Relaxed structures from a DFT study of cyclo[CH2CH2CH2CH2CH] adsorbed on Co/Si-terminated CoSi2(110)

They can include metastable forms and reference structures, such as a clean host or a free molecule. Learned potentials proposed many of the starting structures, and made any amorphous part.

A slab (C5Co30H9Si60), relaxed in rev-vdW-DF2 with the first 54 atoms held:
104
Lattice="11.3475 0 0 -3.7825 10.6985 0 0 0 25" pbc="T T F"
Co 0 0 6
Si 6.935 0.446 6
Si 9.456 1.337 6
Co 5.043 1.783 6
Si 0.63 2.229 6
Si 3.152 3.12 6
Co -1.261 3.566 6
Si 5.674 4.012 6
Si 8.195 4.904 6
Co 3.783 5.349 6
Si -0.63 5.795 6
Si 1.891 6.687 6
Co -2.522 7.132 6
Si 4.413 7.578 6
Si 6.935 8.47 6
Co 2.522 8.915 6
Si -1.891 9.361 6
Si 0.63 10.253 6
Si 1.261 0.446 7.891
Co 8.195 0.892 7.891
Si 3.783 1.337 7.891
Si 6.304 2.229 7.891
Co 1.891 2.675 7.891
Si 8.826 3.12 7.891
Si 0 4.012 7.891
Co 6.935 4.458 7.891
Si 2.522 4.904 7.891
Si 5.043 5.795 7.891
Co 0.63 6.241 7.891
Si 7.565 6.687 7.891
Si -1.261 7.578 7.891
Co 5.674 8.024 7.891
Si 1.261 8.47 7.891
Si 3.782 9.361 7.891
Co -0.63 9.807 7.891
Si 6.304 10.253 7.891
Co 0 0 9.783
Si 6.935 0.446 9.783
Si 9.456 1.337 9.783
Co 5.043 1.783 9.783
Si 0.63 2.229 9.783
Si 3.152 3.12 9.783
Co -1.261 3.566 9.783
Si 5.674 4.012 9.783
Si 8.195 4.904 9.783
Co 3.783 5.349 9.783
Si -0.63 5.795 9.783
Si 1.891 6.687 9.783
Co -2.522 7.132 9.783
Si 4.413 7.578 9.783
Si 6.935 8.47 9.783
Co 2.522 8.915 9.783
Si -1.891 9.361 9.783
Si 0.63 10.253 9.783
Co 8.168 0.9 11.619
Co 1.874 2.668 11.596
Co 6.964 4.476 11.598
Co 5.668 8.008 11.626
Si 1.229 0.463 11.692
Si 3.786 1.371 11.738
Si 6.303 2.269 11.683
Si 8.842 3.12 11.701
Si -0.01 3.998 11.704
Si 2.546 4.877 11.7
Si 5.056 5.77 11.689
Co 0.656 6.23 11.653
Si 7.582 6.699 11.694
Si -1.234 7.567 11.675
Si 1.275 8.47 11.722
Si 3.789 9.367 11.675
Si 6.275 10.251 11.679
Co -0.602 9.831 11.757
Si -2.059 9.326 13.389
Co 11.263 0.007 13.549
Co 5.035 2.057 13.55
Si -0.623 5.786 13.526
Si 2.001 6.641 13.524
Co -2.51 7.126 13.546
Co 2.6 8.912 13.526
Si 6.898 0.536 13.551
Si 9.34 1.324 13.574
Si 0.656 2.22 13.562
Si 2.949 3.065 13.6
Co -1.251 3.537 13.568
Si 5.929 4.162 13.647
Si 8.213 4.888 13.562
Co 3.868 5.19 13.571
Si 4.446 7.481 13.555
Si 6.877 8.443 13.572
Si 0.722 10.373 13.637
H 2.829 0.026 15.448
C 0.106 10.417 15.487
H 5.069 1.601 15.744
H 0.035 8.197 15.662
H 2.398 8.821 15.701
C 0.316 9.092 16.239
C 4.712 0.722 16.329
H 6.855 0.223 16.497
C 1.803 9.133 16.598
C 2.107 10.61 16.927
H 4.07 1.139 17.123
H -0.298 9.096 17.159
H 2.085 8.432 17.397
H 5.957 0.073 18.012

A slab (C5Co30H9Si60), relaxed in rev-vdW-DF2 with the first 54 atoms held:
104
Lattice="11.3475 0 0 -3.7825 10.6985 0 0 0 25" pbc="T T F"
Co 0 0 6
Si 6.935 0.446 6
Si 9.456 1.337 6
Co 5.043 1.783 6
Si 0.63 2.229 6
Si 3.152 3.12 6
Co -1.261 3.566 6
Si 5.674 4.012 6
Si 8.195 4.904 6
Co 3.783 5.349 6
Si -0.63 5.795 6
Si 1.891 6.687 6
Co -2.522 7.132 6
Si 4.413 7.578 6
Si 6.935 8.47 6
Co 2.522 8.915 6
Si -1.891 9.361 6
Si 0.63 10.253 6
Si 1.261 0.446 7.891
Co 8.195 0.892 7.891
Si 3.783 1.337 7.891
Si 6.304 2.229 7.891
Co 1.891 2.675 7.891
Si 8.826 3.12 7.891
Si 0 4.012 7.891
Co 6.935 4.458 7.891
Si 2.522 4.904 7.891
Si 5.043 5.795 7.891
Co 0.63 6.241 7.891
Si 7.565 6.687 7.891
Si -1.261 7.578 7.891
Co 5.674 8.024 7.891
Si 1.261 8.47 7.891
Si 3.782 9.361 7.891
Co -0.63 9.807 7.891
Si 6.304 10.253 7.891
Co 0 0 9.783
Si 6.935 0.446 9.783
Si 9.456 1.337 9.783
Co 5.043 1.783 9.783
Si 0.63 2.229 9.783
Si 3.152 3.12 9.783
Co -1.261 3.566 9.783
Si 5.674 4.012 9.783
Si 8.195 4.904 9.783
Co 3.783 5.349 9.783
Si -0.63 5.795 9.783
Si 1.891 6.687 9.783
Co -2.522 7.132 9.783
Si 4.413 7.578 9.783
Si 6.935 8.47 9.783
Co 2.522 8.915 9.783
Si -1.891 9.361 9.783
Si 0.63 10.253 9.783
Co 8.166 0.873 11.598
Co 1.909 2.682 11.596
Co 6.961 4.45 11.618
Co 5.679 8.04 11.626
Si 1.236 0.473 11.7
Si 3.793 1.352 11.704
Si 6.288 2.229 11.701
Si 8.827 3.08 11.682
Si -0.003 3.978 11.738
Si 2.554 4.887 11.692
Si 5.072 5.797 11.679
Si 7.558 6.681 11.675
Si -1.276 7.578 11.722
Si 1.233 8.481 11.675
Si 3.765 9.349 11.694
Co -0.656 9.818 11.653
Si 6.291 10.278 11.689
Co 0.602 6.217 11.758
Si 2.058 6.722 13.39
Co 10.094 3.292 13.549
Co 3.867 5.343 13.55
Co 8.746 7.137 13.526
Co 2.509 8.921 13.546
Si -2.002 9.408 13.524
Si 0.622 10.262 13.526
Co 11.261 0.16 13.571
Si 6.916 0.461 13.561
Si 9.201 1.188 13.647
Co 5.033 1.813 13.568
Si 0.833 2.285 13.6
Si 3.126 3.13 13.562
Si 5.79 4.026 13.574
Si 8.231 4.814 13.55
Si -0.724 5.674 13.637
Si 4.471 7.606 13.572
Si 6.901 8.568 13.555
H 0.947 5.325 15.454
C -0.114 5.632 15.489
H -1.293 3.749 15.744
H -2.407 7.229 15.691
H -0.044 7.852 15.663
C -0.327 6.957 16.239
C -0.94 4.629 16.329
H 8.263 5.128 16.482
C -1.816 6.916 16.591
C 9.226 5.44 16.918
H -0.302 4.215 17.127
H 0.282 6.954 17.162
H -2.103 7.618 17.388
H 9.15 5.279 18.003

A slab (C5Co30H9Si60), relaxed in rev-vdW-DF2 with the first 54 atoms held:
104
Lattice="11.3475 0 0 -3.7825 10.6985 0 0 0 25" pbc="T T F"
Co 0 0 6
Si 6.935 0.446 6
Si 9.456 1.337 6
Co 5.043 1.783 6
Si 0.63 2.229 6
Si 3.152 3.12 6
Co -1.261 3.566 6
Si 5.674 4.012 6
Si 8.195 4.904 6
Co 3.783 5.349 6
Si -0.63 5.795 6
Si 1.891 6.687 6
Co -2.522 7.132 6
Si 4.413 7.578 6
Si 6.935 8.47 6
Co 2.522 8.915 6
Si -1.891 9.361 6
Si 0.63 10.253 6
Si 1.261 0.446 7.891
Co 8.195 0.892 7.891
Si 3.783 1.337 7.891
Si 6.304 2.229 7.891
Co 1.891 2.675 7.891
Si 8.826 3.12 7.891
Si 0 4.012 7.891
Co 6.935 4.458 7.891
Si 2.522 4.904 7.891
Si 5.043 5.795 7.891
Co 0.63 6.241 7.891
Si 7.565 6.687 7.891
Si -1.261 7.578 7.891
Co 5.674 8.024 7.891
Si 1.261 8.47 7.891
Si 3.782 9.361 7.891
Co -0.63 9.807 7.891
Si 6.304 10.253 7.891
Co 0 0 9.783
Si 6.935 0.446 9.783
Si 9.456 1.337 9.783
Co 5.043 1.783 9.783
Si 0.63 2.229 9.783
Si 3.152 3.12 9.783
Co -1.261 3.566 9.783
Si 5.674 4.012 9.783
Si 8.195 4.904 9.783
Co 3.783 5.349 9.783
Si -0.63 5.795 9.783
Si 1.891 6.687 9.783
Co -2.522 7.132 9.783
Si 4.413 7.578 9.783
Si 6.935 8.47 9.783
Co 2.522 8.915 9.783
Si -1.891 9.361 9.783
Si 0.63 10.253 9.783
Co 1.9 2.694 11.617
Co 0.632 6.235 11.62
Co 5.675 8.024 11.621
Co -0.633 9.8 11.622
Si 1.261 0.458 11.687
Co 8.205 0.875 11.655
Si 3.767 1.328 11.659
Si 6.312 2.204 11.673
Si 8.834 3.11 11.681
Si -0.001 4.009 11.689
Si 2.546 4.93 11.736
Si 5.014 5.792 11.745
Si 7.57 6.703 11.689
Si -1.257 7.573 11.683
Si 1.271 8.465 11.698
Si 3.766 9.352 11.693
Si 6.33 10.254 11.7
Co 6.902 4.454 11.753
Si 8.325 4.928 13.436
Si 6.888 0.433 13.518
Si 9.48 1.344 13.508
Co 5.012 1.756 13.491
Si 3.121 3.116 13.526
Co -2.496 7.158 13.545
Si 4.449 7.66 13.514
Si 6.934 8.486 13.524
Si -1.846 9.39 13.546
Si 0.613 10.22 13.545
Co 0.029 0.012 13.567
Si 0.703 2.241 13.562
Co -1.223 3.556 13.556
Si 5.614 3.976 13.626
Si -0.586 5.817 13.574
Si 1.805 6.665 13.565
Co 2.518 8.886 13.577
Co 3.737 5.431 13.666
C 5.243 4.743 15.401
H 4.215 5.274 15.386
H 6.77 6.353 15.384
H 4.623 2.692 16.042
H 7.062 2.728 16.133
C 6.242 5.693 16.088
C 5.107 3.599 16.437
H 8.205 4.755 16.434
H 5.682 6.355 16.771
C 6.558 3.37 16.875
C 7.202 4.778 16.888
H 4.496 3.959 17.285
H 6.626 2.858 17.845
H 7.326 5.157 17.912

A slab (C5Co30H9Si60), relaxed in rev-vdW-DF2 with the first 54 atoms held:
104
Lattice="11.3475 0 0 -3.7825 10.6985 0 0 0 25" pbc="T T F"
Co 0 0 6
Si 6.935 0.446 6
Si 9.456 1.337 6
Co 5.043 1.783 6
Si 0.63 2.229 6
Si 3.152 3.12 6
Co -1.261 3.566 6
Si 5.674 4.012 6
Si 8.195 4.904 6
Co 3.783 5.349 6
Si -0.63 5.795 6
Si 1.891 6.687 6
Co -2.522 7.132 6
Si 4.413 7.578 6
Si 6.935 8.47 6
Co 2.522 8.915 6
Si -1.891 9.361 6
Si 0.63 10.253 6
Si 1.261 0.446 7.891
Co 8.195 0.892 7.891
Si 3.783 1.337 7.891
Si 6.304 2.229 7.891
Co 1.891 2.675 7.891
Si 8.826 3.12 7.891
Si 0 4.012 7.891
Co 6.935 4.458 7.891
Si 2.522 4.904 7.891
Si 5.043 5.795 7.891
Co 0.63 6.241 7.891
Si 7.565 6.687 7.891
Si -1.261 7.578 7.891
Co 5.674 8.024 7.891
Si 1.261 8.47 7.891
Si 3.782 9.361 7.891
Co -0.63 9.807 7.891
Si 6.304 10.253 7.891
Co 0 0 9.783
Si 6.935 0.446 9.783
Si 9.456 1.337 9.783
Co 5.043 1.783 9.783
Si 0.63 2.229 9.783
Si 3.152 3.12 9.783
Co -1.261 3.566 9.783
Si 5.674 4.012 9.783
Si 8.195 4.904 9.783
Co 3.783 5.349 9.783
Si -0.63 5.795 9.783
Si 1.891 6.687 9.783
Co -2.522 7.132 9.783
Si 4.413 7.578 9.783
Si 6.935 8.47 9.783
Co 2.522 8.915 9.783
Si -1.891 9.361 9.783
Si 0.63 10.253 9.783
Co 8.227 0.907 11.598
Co 6.936 4.44 11.626
Co 5.648 8.03 11.624
Co -0.649 9.799 11.594
Si 1.25 0.428 11.705
Si 3.806 1.307 11.7
Si 6.322 2.202 11.687
Co 1.914 2.662 11.665
Si 8.846 3.13 11.695
Si 0.025 4.005 11.676
Si 2.532 4.901 11.71
Si 5.065 5.803 11.652
Si 7.54 6.685 11.681
Si -1.292 7.593 11.693
Si 1.261 8.499 11.735
Si 3.785 9.399 11.68
Si 6.321 10.25 11.703
Co 0.662 6.264 11.759
Si -0.792 5.764 13.391
Si 0.62 2.213 13.516
Si 3.288 3.092 13.517
Co -1.253 3.563 13.548
Co 3.877 5.346 13.486
Co 2.509 9.198 13.536
Si 9.476 1.322 13.563
Co 5.137 1.613 13.567
Si 5.707 3.909 13.555
Si 8.14 4.88 13.568
Si 1.999 6.81 13.647
Co 8.745 7.14 13.554
Si 4.366 7.671 13.574
Si 6.815 8.451 13.576
Si -1.865 9.351 13.561
Si 0.423 10.192 13.604
Co 7.575 10.664 13.57
Si 7.199 0.59 13.654
C 1.391 6.838 15.479
H 0.359 7.245 15.453
H 0.599 4.816 15.916
H 2.355 4.976 16.046
C 1.4 5.499 16.239
H 2.143 8.815 16.162
H 3.292 7.468 16.333
C 2.224 7.742 16.408
C 1.294 5.897 17.733
C 1.68 7.399 17.806
H 0.788 8.013 18.01
H 0.271 5.739 18.105
H 1.959 5.275 18.351
H 2.41 7.614 18.598

A slab (C5Co30H9Si60), relaxed in rev-vdW-DF2 with the first 54 atoms held:
104
Lattice="11.3475 0 0 -3.7825 10.6985 0 0 0 25" pbc="T T F"
Co 0 0 6
Si 6.935 0.446 6
Si 9.456 1.337 6
Co 5.043 1.783 6
Si 0.63 2.229 6
Si 3.152 3.12 6
Co -1.261 3.566 6
Si 5.674 4.012 6
Si 8.195 4.904 6
Co 3.783 5.349 6
Si -0.63 5.795 6
Si 1.891 6.687 6
Co -2.522 7.132 6
Si 4.413 7.578 6
Si 6.935 8.47 6
Co 2.522 8.915 6
Si -1.891 9.361 6
Si 0.63 10.253 6
Si 1.261 0.446 7.891
Co 8.195 0.892 7.891
Si 3.783 1.337 7.891
Si 6.304 2.229 7.891
Co 1.891 2.675 7.891
Si 8.826 3.12 7.891
Si 0 4.012 7.891
Co 6.935 4.458 7.891
Si 2.522 4.904 7.891
Si 5.043 5.795 7.891
Co 0.63 6.241 7.891
Si 7.565 6.687 7.891
Si -1.261 7.578 7.891
Co 5.674 8.024 7.891
Si 1.261 8.47 7.891
Si 3.782 9.361 7.891
Co -0.63 9.807 7.891
Si 6.304 10.253 7.891
Co 0 0 9.783
Si 6.935 0.446 9.783
Si 9.456 1.337 9.783
Co 5.043 1.783 9.783
Si 0.63 2.229 9.783
Si 3.152 3.12 9.783
Co -1.261 3.566 9.783
Si 5.674 4.012 9.783
Si 8.195 4.904 9.783
Co 3.783 5.349 9.783
Si -0.63 5.795 9.783
Si 1.891 6.687 9.783
Co -2.522 7.132 9.783
Si 4.413 7.578 9.783
Si 6.935 8.47 9.783
Co 2.522 8.915 9.783
Si -1.891 9.361 9.783
Si 0.63 10.253 9.783
Co 8.195 0.896 11.614
Co 1.901 2.665 11.622
Co 6.948 4.444 11.622
Co 5.663 8.032 11.639
Co -0.631 9.814 11.623
Si 1.246 0.443 11.703
Si 3.8 1.339 11.71
Si 6.292 2.216 11.702
Si 8.839 3.114 11.69
Si 0.01 3.986 11.68
Si 2.533 4.899 11.718
Si 5.064 5.791 11.662
Si 7.555 6.679 11.674
Si -1.274 7.599 11.681
Si 1.27 8.48 11.733
Si 3.772 9.375 11.69
Si 6.309 10.266 11.696
Co 0.65 6.25 11.759
Si -0.786 5.724 13.389
Si 0.673 2.254 13.541
Si 3.138 3.098 13.548
Co 3.874 5.304 13.509
Co 8.773 7.134 13.532
Si 4.383 7.564 13.503
Si 6.905 8.491 13.534
Si -1.895 9.377 13.521
Si 0.58 10.247 13.549
Co 11.333 0.018 13.575
Si 6.998 0.511 13.567
Si 9.401 1.299 13.56
Co 5.056 1.771 13.588
Co 10.083 3.521 13.554
Si 5.746 3.984 13.552
Si 8.156 4.872 13.58
Co 2.548 8.998 13.563
Si 1.945 6.702 13.686
H -0.286 7.762 15.315
C 1.481 6.438 15.574
H 1.239 5.364 15.659
H 2.769 8.843 15.691
H 3.665 6.533 16.036
C 0.335 7.339 16.121
C 2.687 6.818 16.46
H -0.347 6.743 16.749
C 2.511 8.318 16.653
H 0.633 9.467 16.659
C 1.013 8.471 16.934
H 2.598 6.306 17.435
H 3.166 8.762 17.417
H 0.825 8.335 18.011
